Relaxed structures from a DFT study of Cl on Te's site in free-standing monolayer GaTe

They can include metastable forms and reference structures, such as a clean host or a free molecule. Learned potentials proposed many of the starting structures, and made any amorphous part.

A slab (ClGa72Te71, charge -2, net moment 1 μB), relaxed in r2SCAN+rVV10:
144
Lattice="24.3866 0 0 -12.1933 21.1194 0 0 0 21" pbc="T T F"
Te 4.111 2.293 7.621
Te -0.035 2.368 7.639
Te -10.093 19.93 7.62
Te 8.141 2.338 7.702
Te 12.208 2.338 7.736
Te 16.265 2.35 7.745
Te 1.997 5.854 7.714
Te 6.073 5.856 7.738
Te 10.138 5.87 7.734
Te 18.266 5.88 7.746
Te 12.171 9.399 7.747
Te -6.084 12.895 7.742
Te 14.21 12.923 7.736
Te -8.118 16.417 7.706
Te -4.027 16.394 7.732
Te 0.025 16.408 7.75
Te 12.189 16.45 7.741
Te -6.054 19.919 7.679
Te -1.989 19.925 7.729
Te 10.156 19.98 7.719
Te 14.211 5.871 7.755
Te -4.065 9.376 7.752
Te -0.003 9.351 7.767
Te 4.052 9.358 7.781
Te 8.114 9.386 7.769
Te 16.246 9.395 7.758
Te -2.019 12.879 7.758
Te 2.048 12.882 7.771
Te 6.097 12.904 7.775
Te 10.153 12.918 7.769
Te 4.09 16.418 7.769
Te 8.146 16.448 7.779
Te 2.06 19.943 7.752
Te 6.124 19.961 7.761
Te 20.386 2.396 7.917
Te -2.046 5.781 7.922
Ga 6.073 3.478 8.945
Ga -10.139 17.64 8.948
Ga -8.096 21.098 8.931
Ga 0.067 0.009 8.974
Ga 16.285 0.005 9.021
Ga 2.059 3.462 8.969
Ga 10.155 3.51 8.982
Ga 14.23 3.516 9
Ga 18.271 3.546 9.036
Ga 4.01 6.983 9.015
Ga 8.097 7.023 9.002
Ga 12.164 7.045 9.001
Ga 16.244 7.046 9.011
Ga 20.289 7.04 9.041
Ga -2.025 10.53 9.029
Ga 2.02 10.53 9.03
Ga -6.093 10.556 9.006
Ga 6.073 10.551 9.035
Ga 10.144 10.568 9.018
Ga 14.205 10.581 9.003
Ga -8.125 14.088 8.987
Ga -4.048 14.058 9.002
Ga 0.012 14.061 9.017
Ga 4.07 14.073 9.03
Ga 8.123 14.102 9.035
Ga 12.191 14.113 9.004
Ga -6.075 17.589 8.96
Ga -2.009 17.583 8.994
Ga 2.052 17.595 9.014
Ga 6.114 17.619 9.025
Ga 10.181 17.672 9.018
Ga -4.045 21.103 8.958
Ga 0.024 21.111 8.997
Ga 0.013 7.011 9.056
Ga 8.155 21.117 9.052
Ga -1.873 3.423 9.224
Ga 0.402 0.574 11.362
Ga 1.75 2.892 11.358
Ga 6.049 3.469 11.373
Ga 10.139 3.507 11.412
Ga 14.197 3.518 11.426
Ga 3.916 6.854 11.443
Ga 8.076 7.016 11.428
Ga 12.149 7.048 11.431
Ga 16.222 7.058 11.439
Ga -6.112 10.582 11.433
Ga 10.138 10.572 11.445
Ga 14.194 10.592 11.433
Ga -8.132 14.105 11.417
Ga -4.047 14.056 11.429
Ga 0.012 14.057 11.448
Ga 12.185 14.137 11.43
Ga -6.07 17.58 11.392
Ga -2.008 17.583 11.421
Ga 2.055 17.596 11.445
Ga -10.147 17.672 11.377
Ga 10.24 17.817 11.446
Ga -8.055 21.074 11.373
Ga -4.035 21.103 11.39
Ga 0.027 21.112 11.423
Ga 16.292 0.008 11.457
Ga 20.385 0.022 11.476
Ga 18.203 3.56 11.455
Ga 0.011 6.964 11.48
Ga 20.243 7.088 11.46
Ga -2.023 10.521 11.464
Ga 2.021 10.517 11.457
Ga 6.054 10.524 11.467
Ga 4.071 14.072 11.456
Ga 8.134 14.131 11.467
Ga 6.124 17.626 11.453
Ga 22.322 3.531 11.706
Te 4.069 2.27 12.638
Te 8.104 2.331 12.647
Te 1.909 5.537 12.613
Te -8.132 16.457 12.649
Te -10.099 19.987 12.642
Te 10.375 20.211 12.611
Te 12.174 2.339 12.679
Te 16.195 2.36 12.719
Te 20.174 2.367 12.729
Te 6.053 5.804 12.659
Te 10.12 5.856 12.683
Te 14.186 5.872 12.679
Te 18.222 5.901 12.734
Te -2.124 5.973 12.733
Te 0.01 9.339 12.725
Te 4.018 9.266 12.679
Te -4.109 9.428 12.725
Te 8.115 9.365 12.695
Te 12.169 9.398 12.696
Te 16.23 9.413 12.682
Te -6.102 12.924 12.684
Te -2.026 12.889 12.705
Te 2.046 12.878 12.704
Te 6.092 12.905 12.72
Te 10.17 12.927 12.696
Te 14.21 12.945 12.686
Te -4.041 16.405 12.668
Te 0.016 16.415 12.695
Te 4.092 16.423 12.702
Te 8.203 16.521 12.679
Te 12.222 16.495 12.66
Te -6.042 19.913 12.651
Te -2.003 19.934 12.666
Te 2.048 19.947 12.699
Te 6.136 19.956 12.721
Cl -0.737 2.761 13.38

A slab (ClGa72Te71, charge +1), relaxed in HSE06:
144
Lattice="24.5458 0 0 -12.2729 21.2573 0 0 0 21" pbc="T T F"
Te 0 2.361 7.959
Te 4.12 2.352 8.009
Te 20.426 2.352 8.009
Te -2.053 5.931 8.016
Te 2.054 5.931 8.015
Te -10.207 20.053 8.008
Te -6.121 20.064 8.043
Te 6.122 20.064 8.044
Te 10.207 20.052 8.008
Te 8.188 2.36 8.068
Te 12.273 2.36 8.075
Te 16.358 2.36 8.069
Te 6.144 5.905 8.069
Te 10.23 5.901 8.076
Te 14.316 5.901 8.076
Te 18.402 5.905 8.069
Te -4.095 9.447 8.071
Te 4.095 9.447 8.071
Te 8.184 9.444 8.074
Te 12.273 9.442 8.077
Te 16.362 9.443 8.074
Te 0 9.459 8.053
Te -6.137 12.984 8.073
Te -2.046 12.988 8.066
Te 2.047 12.988 8.067
Te 6.137 12.984 8.073
Te 10.226 12.981 8.069
Te 14.32 12.981 8.069
Te -8.178 16.522 8.058
Te -4.088 16.525 8.063
Te 0 16.528 8.067
Te 4.088 16.525 8.063
Te 8.179 16.522 8.059
Te 12.273 16.518 8.054
Te -2.041 20.071 8.064
Te 2.042 20.071 8.064
Ga 2.05 3.541 9.167
Ga 22.496 3.541 9.167
Ga 12.273 21.251 9.165
Ga 6.144 3.542 9.309
Ga 10.231 3.542 9.33
Ga 14.314 3.542 9.33
Ga 18.402 3.542 9.309
Ga 0 7.095 9.277
Ga 4.099 7.087 9.312
Ga 8.191 7.086 9.329
Ga 12.273 7.083 9.333
Ga 16.355 7.086 9.329
Ga 20.447 7.087 9.312
Ga -2.048 10.631 9.319
Ga 2.048 10.631 9.319
Ga 6.142 10.625 9.33
Ga 10.229 10.622 9.33
Ga 14.317 10.622 9.329
Ga 18.404 10.625 9.33
Ga -4.091 14.167 9.323
Ga 0 14.168 9.322
Ga 4.091 14.167 9.323
Ga 8.184 14.162 9.324
Ga 12.273 14.156 9.319
Ga 16.362 14.162 9.323
Ga -6.132 17.705 9.31
Ga -2.044 17.709 9.319
Ga 2.044 17.709 9.319
Ga 6.133 17.705 9.31
Ga 10.226 17.698 9.297
Ga 14.32 17.698 9.296
Ga -8.169 21.247 9.268
Ga 8.169 21.247 9.268
Ga -4.084 21.251 9.313
Ga 0 21.253 9.324
Ga 4.084 21.251 9.313
Ga 2.167 3.608 11.619
Ga 22.378 3.608 11.619
Ga 12.273 21.122 11.615
Ga 0 7.093 11.728
Ga -8.171 21.247 11.719
Ga 8.171 21.247 11.72
Ga 6.134 3.545 11.765
Ga 10.226 3.542 11.783
Ga 14.32 3.542 11.783
Ga 18.412 3.545 11.766
Ga 4.097 7.076 11.768
Ga 8.189 7.085 11.782
Ga 12.273 7.082 11.786
Ga 16.357 7.085 11.782
Ga 20.449 7.076 11.768
Ga -2.046 10.626 11.771
Ga 2.046 10.626 11.771
Ga 6.14 10.621 11.783
Ga 10.228 10.623 11.783
Ga 14.318 10.623 11.783
Ga 18.406 10.621 11.783
Ga -4.092 14.167 11.776
Ga 0 14.167 11.775
Ga 4.092 14.167 11.776
Ga 8.187 14.168 11.778
Ga 12.273 14.158 11.772
Ga 16.36 14.168 11.777
Ga -6.136 17.709 11.762
Ga -2.046 17.71 11.772
Ga 2.046 17.71 11.772
Ga 6.136 17.709 11.763
Ga 10.236 17.703 11.753
Ga 14.31 17.703 11.752
Ga -4.089 21.252 11.765
Ga 0 21.253 11.776
Ga 4.089 21.252 11.766
Cl 0 2.356 12.399
Te 4.036 2.345 12.997
Te 20.51 2.346 12.998
Te 8.163 2.354 13.025
Te 12.273 2.355 13.035
Te 16.383 2.354 13.026
Te -2.01 5.857 12.999
Te 2.01 5.857 12.999
Te 6.129 5.895 13.028
Te 10.225 5.899 13.041
Te 14.32 5.899 13.041
Te 18.417 5.895 13.028
Te -4.081 9.429 13.028
Te 0 9.426 13.016
Te 4.081 9.428 13.028
Te 8.181 9.442 13.04
Te 12.273 9.444 13.039
Te 16.365 9.442 13.04
Te -6.137 12.988 13.032
Te -2.045 12.983 13.03
Te 2.045 12.983 13.03
Te 6.137 12.988 13.032
Te 10.229 12.989 13.034
Te 14.317 12.989 13.034
Te -8.191 16.547 13.021
Te -4.096 16.533 13.025
Te 0 16.53 13.027
Te 4.096 16.533 13.026
Te 8.191 16.547 13.021
Te 12.273 16.536 13.018
Te -10.247 20.119 12.984
Te -6.152 20.08 13.009
Te -2.051 20.073 13.027
Te 2.051 20.073 13.028
Te 6.152 20.08 13.01
Te 10.247 20.119 12.984

A slab (ClGa72Te71, net moment 1 μB), relaxed in HSE06:
144
Lattice="24.5458 0 0 -12.2729 21.2573 0 0 0 21" pbc="T T F"
Te 4.16 2.334 7.954
Te 6.151 5.909 8.045
Te 2.06 5.972 7.953
Te 0.063 2.393 8.053
Te 8.209 2.362 8.055
Te 12.288 2.358 8.059
Te 16.371 2.357 8.065
Te 20.458 2.351 8.07
Te -2.034 5.889 8.094
Te 10.246 5.908 8.057
Te 14.334 5.906 8.074
Te 18.423 5.904 8.087
Te -4.083 9.432 8.101
Te -0.002 9.443 8.076
Te 16.377 9.448 8.089
Te 4.108 9.465 8.055
Te 8.198 9.455 8.056
Te 12.29 9.453 8.073
Te -6.135 12.987 8.101
Te -2.05 12.984 8.083
Te 2.043 12.987 8.069
Te 6.144 12.999 8.057
Te 10.24 12.996 8.072
Te 14.329 12.994 8.088
Te -8.188 16.541 8.099
Te -4.095 16.527 8.083
Te -0.006 16.526 8.075
Te 4.086 16.526 8.067
Te 8.184 16.535 8.064
Te 12.283 16.539 8.085
Te -10.232 20.088 8.093
Te -6.137 20.071 8.074
Te -2.046 20.069 8.069
Te 2.04 20.069 8.067
Te 6.128 20.067 8.065
Te 10.222 20.079 8.068
Ga -0.008 0.048 9.279
Ga 4.103 0.037 9.309
Ga 8.184 0.005 9.316
Ga 12.27 -0.001 9.318
Ga -2.002 3.506 9.281
Ga 6.142 3.536 9.282
Ga 10.245 3.546 9.311
Ga 14.325 3.54 9.318
Ga 18.41 3.537 9.323
Ga 2.184 3.619 9.257
Ga 0.042 7.071 9.31
Ga 4.092 7.088 9.282
Ga 8.194 7.089 9.302
Ga 12.283 7.088 9.32
Ga 16.374 7.084 9.336
Ga -6.127 10.622 9.35
Ga -2.036 10.625 9.34
Ga 2.055 10.622 9.316
Ga 6.152 10.637 9.31
Ga 10.238 10.63 9.319
Ga 14.329 10.63 9.337
Ga -8.179 14.176 9.349
Ga -4.086 14.17 9.343
Ga 0 14.165 9.329
Ga 4.093 14.163 9.317
Ga 8.187 14.172 9.316
Ga 12.28 14.174 9.334
Ga -10.23 17.729 9.349
Ga -6.132 17.719 9.338
Ga -2.048 17.712 9.329
Ga 2.041 17.708 9.321
Ga 6.132 17.704 9.316
Ga 10.227 17.712 9.321
Ga 8.17 21.246 9.316
Ga 4.083 21.252 9.317
Ga -4.075 7.069 9.351
Ga 6.134 3.542 11.739
Ga 22.384 3.49 11.733
Ga 2.076 3.565 11.732
Ga 4.095 7.081 11.739
Ga 12.17 21.165 11.73
Ga 8.177 0.011 11.769
Ga 12.263 0 11.771
Ga 4.09 0.063 11.765
Ga 10.24 3.544 11.763
Ga 14.312 3.539 11.771
Ga 18.375 3.533 11.775
Ga -4.062 7.043 11.806
Ga 0.058 7.049 11.767
Ga 8.194 7.089 11.754
Ga 12.281 7.087 11.773
Ga 16.373 7.083 11.788
Ga -6.123 10.615 11.803
Ga -2.031 10.615 11.791
Ga 2.056 10.613 11.769
Ga 6.148 10.634 11.762
Ga 10.236 10.628 11.772
Ga 14.327 10.629 11.789
Ga -8.183 14.183 11.802
Ga -4.086 14.171 11.796
Ga 0 14.161 11.782
Ga 4.089 14.157 11.771
Ga 8.179 14.161 11.768
Ga 12.278 14.173 11.786
Ga -6.139 17.728 11.789
Ga -2.051 17.713 11.782
Ga 2.036 17.705 11.773
Ga 6.121 17.695 11.768
Ga 10.205 17.682 11.774
Ga -10.247 17.752 11.803
Ga 4.07 21.248 11.769
Ga 8.142 21.23 11.77
Cl -0.478 2.08 12.794
Te 16.345 2.349 13.029
Te 20.4 2.33 13.039
Te 4.12 2.394 13.038
Te 8.192 2.376 13.003
Te 12.275 2.36 13.026
Te -1.983 5.818 13.023
Te 2.094 5.917 13.044
Te 6.146 5.906 12.986
Te 10.234 5.907 13.016
Te 14.323 5.899 13.028
Te 18.415 5.886 13.042
Te -4.068 9.417 13.047
Te 0.014 9.417 13.02
Te 4.113 9.445 13.003
Te 8.19 9.447 13.015
Te 12.279 9.447 13.03
Te 16.369 9.442 13.047
Te -6.132 12.989 13.047
Te -2.041 12.981 13.043
Te 2.047 12.975 13.025
Te 6.14 12.988 13.025
Te 10.228 12.991 13.027
Te 14.319 12.992 13.046
Te -4.095 16.538 13.042
Te -0.005 16.527 13.03
Te 4.08 16.519 13.023
Te 8.165 16.516 13.027
Te 12.263 16.54 13.04
Te -8.194 16.562 13.045
Te 10.175 20.036 13.041
Te -6.154 20.098 13.019
Te -2.056 20.079 13.025
Te 2.031 20.068 13.024
Te 6.107 20.055 13.026
Te -10.269 20.166 13.021

A slab (ClGa72Te71, net moment 1 μB), relaxed in HSE06:
144
Lattice="24.5458 0 0 -12.2729 21.2573 0 0 0 21" pbc="T T F"
Te -0.001 2.363 8.012
Te 4.115 2.352 7.983
Te 20.431 2.352 7.984
Te -2.049 5.93 7.984
Te 2.049 5.93 7.984
Te 6.138 5.905 8.046
Te 18.408 5.905 8.046
Te 0 9.449 8.042
Te -2.046 12.992 8.049
Te 2.047 12.992 8.049
Te -4.09 16.531 8.049
Te 4.09 16.531 8.049
Te 12.273 16.532 8.046
Te -10.208 20.061 7.985
Te -6.134 20.075 8.041
Te -2.044 20.076 8.049
Te 2.044 20.076 8.049
Te 6.134 20.075 8.041
Te 10.208 20.061 7.985
Te 8.184 2.364 8.054
Te 12.273 2.364 8.05
Te 16.362 2.364 8.054
Te 10.229 5.906 8.054
Te 14.317 5.906 8.054
Te -4.094 9.448 8.055
Te 4.094 9.448 8.055
Te 8.184 9.448 8.054
Te 12.273 9.448 8.057
Te 16.362 9.448 8.054
Te -6.139 12.989 8.051
Te 6.139 12.989 8.051
Te 10.228 12.989 8.054
Te 14.318 12.989 8.054
Te -8.183 16.531 8.055
Te 0 16.533 8.053
Te 8.183 16.531 8.055
Ga 2.071 3.557 9.197
Ga 22.474 3.557 9.198
Ga 12.272 21.23 9.198
Ga 4.082 0.004 9.273
Ga 12.273 0.003 9.305
Ga 16.364 -0.002 9.298
Ga 20.463 0.005 9.274
Ga 6.126 3.54 9.289
Ga 10.23 3.545 9.307
Ga 14.316 3.545 9.307
Ga 18.42 3.54 9.29
Ga -4.083 7.077 9.29
Ga 0 7.075 9.274
Ga 4.084 7.077 9.29
Ga 8.182 7.086 9.306
Ga 12.273 7.086 9.308
Ga 16.364 7.086 9.306
Ga -2.044 10.629 9.299
Ga 2.044 10.629 9.299
Ga 6.14 10.63 9.308
Ga 10.228 10.629 9.308
Ga 14.318 10.629 9.308
Ga 18.406 10.63 9.308
Ga -8.182 14.168 9.308
Ga -4.093 14.17 9.306
Ga 0 14.17 9.304
Ga 4.093 14.17 9.306
Ga 8.183 14.168 9.308
Ga 12.273 14.171 9.306
Ga -10.231 17.725 9.29
Ga -6.135 17.715 9.298
Ga -2.046 17.715 9.303
Ga 2.046 17.715 9.303
Ga 6.134 17.715 9.298
Ga 10.23 17.725 9.29
Ga -4.091 21.255 9.298
Ga 2.147 3.598 11.648
Ga 22.397 3.599 11.649
Ga 12.274 21.146 11.649
Ga 4.08 0.008 11.734
Ga 8.179 -0.001 11.749
Ga 16.367 -0.001 11.75
Ga 20.468 0.008 11.734
Ga 6.12 3.537 11.746
Ga 18.426 3.537 11.746
Ga -4.077 7.073 11.747
Ga 0 7.068 11.735
Ga 4.077 7.072 11.747
Ga -10.231 17.733 11.747
Ga -6.137 17.718 11.75
Ga 10.232 17.734 11.747
Ga 12.273 0.002 11.76
Ga 10.229 3.542 11.76
Ga 14.317 3.542 11.76
Ga 8.179 7.084 11.76
Ga 12.273 7.085 11.76
Ga 16.367 7.084 11.76
Ga -6.136 10.63 11.761
Ga -2.042 10.626 11.75
Ga 2.043 10.625 11.75
Ga 6.136 10.63 11.761
Ga 10.227 10.629 11.76
Ga 14.319 10.629 11.761
Ga -8.181 14.172 11.761
Ga -4.092 14.17 11.76
Ga 0 14.169 11.757
Ga 4.092 14.17 11.76
Ga 8.181 14.172 11.761
Ga 12.273 14.175 11.76
Ga -2.047 17.715 11.757
Ga 2.048 17.715 11.757
Ga 6.137 17.718 11.75
Cl 0.004 2.349 12.414
Te 4.055 2.369 13.006
Te 8.171 2.361 12.997
Te 12.273 2.363 13.017
Te 16.374 2.361 12.997
Te 20.491 2.369 13.006
Te -2.033 5.866 13.006
Te 2.034 5.866 13.005
Te 6.122 5.896 12.999
Te 10.227 5.904 13.012
Te 14.319 5.904 13.012
Te 18.424 5.896 12.999
Te -4.084 9.438 12.998
Te 0 9.432 12.996
Te 4.085 9.437 12.997
Te 8.181 9.447 13.013
Te 12.273 9.448 13.011
Te 16.365 9.447 13.013
Te -6.138 12.99 13.017
Te -2.043 12.983 13.009
Te 2.044 12.983 13.009
Te 6.138 12.99 13.017
Te 10.228 12.992 13.013
Te 14.318 12.992 13.013
Te -8.187 16.545 12.997
Te -4.096 16.538 13.009
Te 0 16.533 13.005
Te 4.096 16.538 13.009
Te 8.187 16.545 12.997
Te 12.273 16.551 12.999
Te -10.252 20.107 13.004
Te -6.148 20.084 12.996
Te -2.052 20.078 13.009
Te 2.052 20.078 13.009
Te 6.149 20.084 12.996
Te 10.254 20.107 13.005

A slab (ClGa72Te71, net moment 1 μB), relaxed in HSE06:
144
Lattice="24.5458 0 0 -12.2729 21.2573 0 0 0 21" pbc="T T F"
Te -10.191 20.036 7.935
Te 10.192 20.037 7.935
Te 0 2.377 7.952
Te 4.096 2.355 8.034
Te 20.45 2.355 8.034
Te -2.049 5.936 8.006
Te 2.05 5.936 8.006
Te 0 9.471 8.039
Te 8.178 2.36 8.071
Te 12.273 2.36 8.08
Te 16.368 2.36 8.071
Te 6.14 5.901 8.061
Te 10.228 5.898 8.075
Te 14.318 5.898 8.075
Te 18.407 5.901 8.06
Te 8.185 9.443 8.071
Te 12.273 9.439 8.077
Te 16.361 9.443 8.071
Te -4.095 9.454 8.052
Te 4.096 9.454 8.052
Te -6.14 12.989 8.066
Te -2.049 13.001 8.058
Te 2.049 13.001 8.058
Te 6.14 12.989 8.065
Te 10.23 12.983 8.078
Te 14.316 12.983 8.078
Te -8.2 16.527 8.091
Te -4.095 16.534 8.066
Te 0 16.538 8.063
Te 4.096 16.534 8.066
Te 8.2 16.527 8.091
Te 12.273 16.526 8.094
Te -6.129 20.067 8.06
Te -2.044 20.076 8.065
Te 2.044 20.076 8.065
Te 6.13 20.067 8.06
Ga -2.024 3.553 9.197
Ga 2.024 3.553 9.197
Ga 12.273 21.221 9.161
Ga 6.126 3.538 9.311
Ga 10.223 3.537 9.329
Ga 14.323 3.537 9.329
Ga 18.42 3.538 9.31
Ga -4.092 7.092 9.294
Ga 0 7.103 9.267
Ga 4.092 7.092 9.294
Ga 8.183 7.082 9.321
Ga 12.273 7.079 9.329
Ga 16.363 7.082 9.321
Ga -6.139 10.63 9.316
Ga -2.049 10.639 9.301
Ga 2.049 10.639 9.301
Ga 6.139 10.63 9.316
Ga 10.229 10.625 9.328
Ga 14.317 10.625 9.328
Ga -4.097 14.174 9.317
Ga 0 14.176 9.311
Ga 4.097 14.174 9.317
Ga 8.184 14.167 9.329
Ga 12.273 14.163 9.337
Ga 16.362 14.167 9.329
Ga -6.148 17.704 9.32
Ga -2.049 17.713 9.317
Ga 2.049 17.713 9.317
Ga 6.149 17.704 9.32
Ga 10.259 17.759 9.341
Ga 14.287 17.759 9.341
Ga -8.212 21.23 9.266
Ga -4.093 21.25 9.317
Ga 0 21.25 9.324
Ga 4.093 21.25 9.317
Ga 8.212 21.23 9.266
Ga 12.273 20.187 11.367
Ga -2.052 3.626 11.647
Ga 2.052 3.626 11.647
Ga -4.09 7.088 11.748
Ga 0 7.115 11.721
Ga 4.09 7.088 11.748
Ga -8.231 21.225 11.722
Ga 8.231 21.225 11.722
Ga 6.093 3.536 11.765
Ga 10.213 3.535 11.782
Ga 14.333 3.535 11.782
Ga 18.453 3.536 11.765
Ga 8.178 7.077 11.773
Ga 12.273 7.076 11.781
Ga 16.368 7.077 11.773
Ga -6.133 10.62 11.768
Ga -2.048 10.638 11.753
Ga 2.049 10.638 11.753
Ga 6.133 10.62 11.768
Ga 10.227 10.62 11.781
Ga 14.319 10.62 11.781
Ga -4.096 14.174 11.77
Ga 0 14.175 11.764
Ga 4.096 14.174 11.77
Ga 8.174 14.152 11.779
Ga 12.273 14.16 11.789
Ga 16.373 14.152 11.779
Ga -10.215 17.717 11.802
Ga -6.144 17.706 11.773
Ga -2.047 17.714 11.769
Ga 2.047 17.714 11.769
Ga 6.144 17.706 11.773
Ga 10.216 17.717 11.802
Ga -4.1 21.248 11.768
Ga 0 21.25 11.776
Ga 4.101 21.248 11.767
Cl 0 2.642 12.5
Te 3.986 2.35 12.967
Te 8.145 2.356 13.019
Te 12.273 2.356 13.026
Te 16.401 2.356 13.019
Te 20.56 2.35 12.967
Te -2.021 5.909 12.99
Te 2.022 5.909 12.99
Te 6.117 5.897 13.014
Te 10.221 5.897 13.031
Te 14.325 5.897 13.031
Te 18.429 5.897 13.014
Te -4.079 9.438 13.011
Te 4.08 9.438 13.011
Te 8.174 9.437 13.026
Te 12.273 9.435 13.033
Te 16.372 9.437 13.026
Te 0 9.454 12.998
Te -6.125 12.972 13.029
Te -2.044 12.991 13.015
Te 2.045 12.991 13.015
Te 6.126 12.972 13.029
Te 10.223 12.977 13.037
Te 14.323 12.977 13.037
Te -8.156 16.497 13.038
Te -4.089 16.536 13.024
Te 0 16.534 13.02
Te 4.09 16.536 13.024
Te 8.157 16.497 13.038
Te 12.273 16.526 13.03
Te -6.164 20.088 12.998
Te -2.052 20.076 13.025
Te 2.052 20.076 13.025
Te 6.165 20.088 12.998
Te -10.213 20.076 13.065
Te 10.213 20.076 13.065

A slab (ClGa72Te71, charge -1), relaxed in HSE06:
144
Lattice="24.5458 0 0 -12.2729 21.2573 0 0 0 21" pbc="T T F"
Te 0 2.477 7.845
Te -2.064 5.967 8.037
Te 2.064 5.967 8.037
Te -10.224 20.062 8.024
Te 10.224 20.062 8.024
Te 4.094 2.347 8.09
Te 20.452 2.347 8.09
Te 8.176 2.359 8.126
Te 12.273 2.362 8.138
Te 16.369 2.359 8.126
Te 6.144 5.907 8.108
Te 10.23 5.903 8.134
Te 14.316 5.903 8.134
Te 18.402 5.908 8.108
Te -4.103 9.473 8.101
Te 0 9.491 8.081
Te 4.103 9.473 8.101
Te 8.189 9.453 8.136
Te 12.273 9.45 8.148
Te 16.357 9.453 8.136
Te -6.148 13.001 8.137
Te -2.052 13.012 8.118
Te 2.052 13.012 8.118
Te 6.148 13.001 8.137
Te -4.103 16.542 8.139
Te 0 16.543 8.124
Te 4.103 16.542 8.139
Te -6.134 20.064 8.131
Te -2.045 20.078 8.123
Te 2.045 20.078 8.123
Te 6.134 20.064 8.131
Te 10.231 12.997 8.163
Te 14.315 12.997 8.163
Te -8.221 16.546 8.178
Te 8.22 16.546 8.177
Te 12.273 16.538 8.199
Ga -1.991 3.561 9.188
Ga 1.992 3.561 9.188
Ga -4.096 7.108 9.335
Ga 0 7.113 9.291
Ga 4.096 7.108 9.335
Ga -2.051 10.647 9.349
Ga 2.051 10.647 9.349
Ga -8.24 21.212 9.336
Ga 8.24 21.212 9.335
Ga 0 0.164 9.371
Ga 6.115 3.538 9.356
Ga 10.218 3.537 9.382
Ga 14.328 3.537 9.382
Ga 18.431 3.538 9.355
Ga 8.18 7.087 9.375
Ga 12.273 7.086 9.388
Ga 16.366 7.087 9.375
Ga -6.14 10.643 9.376
Ga 6.14 10.642 9.376
Ga 10.228 10.638 9.399
Ga 14.318 10.638 9.399
Ga -8.185 14.199 9.407
Ga -4.102 14.182 9.382
Ga 0 14.183 9.369
Ga 4.102 14.182 9.381
Ga 8.185 14.199 9.406
Ga 12.273 14.182 9.428
Ga -6.17 17.705 9.397
Ga -2.051 17.717 9.377
Ga 2.051 17.717 9.377
Ga 6.17 17.705 9.396
Ga -4.101 21.246 9.376
Ga 0 21.249 9.379
Ga 4.101 21.246 9.375
Ga 10.307 17.825 9.467
Ga 14.239 17.825 9.468
Ga 12.273 19.784 11.246
Ga -2.027 3.605 11.647
Ga 2.027 3.604 11.647
Ga 0 7.113 11.744
Ga 6.078 3.53 11.808
Ga 10.207 3.534 11.835
Ga 14.339 3.534 11.835
Ga 18.468 3.53 11.808
Ga -4.089 7.087 11.787
Ga 4.089 7.087 11.787
Ga 8.172 7.077 11.827
Ga 12.273 7.079 11.84
Ga 16.374 7.077 11.827
Ga -6.126 10.619 11.827
Ga -2.047 10.637 11.802
Ga 2.047 10.637 11.802
Ga 6.126 10.619 11.827
Ga -4.095 14.176 11.835
Ga 0 14.177 11.821
Ga 4.095 14.176 11.835
Ga -2.045 17.716 11.829
Ga 2.045 17.716 11.829
Ga -8.268 21.19 11.793
Ga -4.106 21.241 11.825
Ga 0 21.248 11.831
Ga 4.106 21.241 11.825
Ga 8.269 21.191 11.793
Ga 10.224 10.628 11.851
Ga 14.322 10.628 11.851
Ga -8.163 14.162 11.859
Ga 8.164 14.162 11.858
Ga 12.273 14.175 11.877
Ga -10.179 17.725 11.923
Ga -6.148 17.708 11.852
Ga 6.149 17.708 11.852
Ga 10.18 17.725 11.923
Cl -0.001 2.659 12.559
Te 3.966 2.355 12.99
Te 20.58 2.355 12.99
Te -2.018 5.897 12.999
Te 2.018 5.897 12.999
Te 0 9.446 13.037
Te 8.137 2.358 13.067
Te 12.273 2.359 13.075
Te 16.409 2.358 13.067
Te 6.111 5.895 13.059
Te 10.218 5.897 13.083
Te 14.328 5.897 13.083
Te 18.435 5.895 13.059
Te -4.072 9.431 13.062
Te 4.072 9.431 13.061
Te 8.168 9.433 13.084
Te 12.273 9.435 13.096
Te 16.378 9.433 13.084
Te -6.115 12.96 13.094
Te -2.04 12.987 13.07
Te 2.041 12.987 13.069
Te 6.115 12.96 13.094
Te 10.216 12.976 13.111
Te 14.33 12.976 13.111
Te -4.078 16.537 13.087
Te 0 16.535 13.078
Te 4.078 16.537 13.087
Te 12.273 16.527 13.117
Te -6.158 20.096 13.063
Te -2.048 20.08 13.082
Te 2.048 20.08 13.082
Te 6.158 20.096 13.062
Te -8.116 16.474 13.155
Te 8.117 16.474 13.154
Te -10.215 20.076 13.154
Te 10.215 20.076 13.154
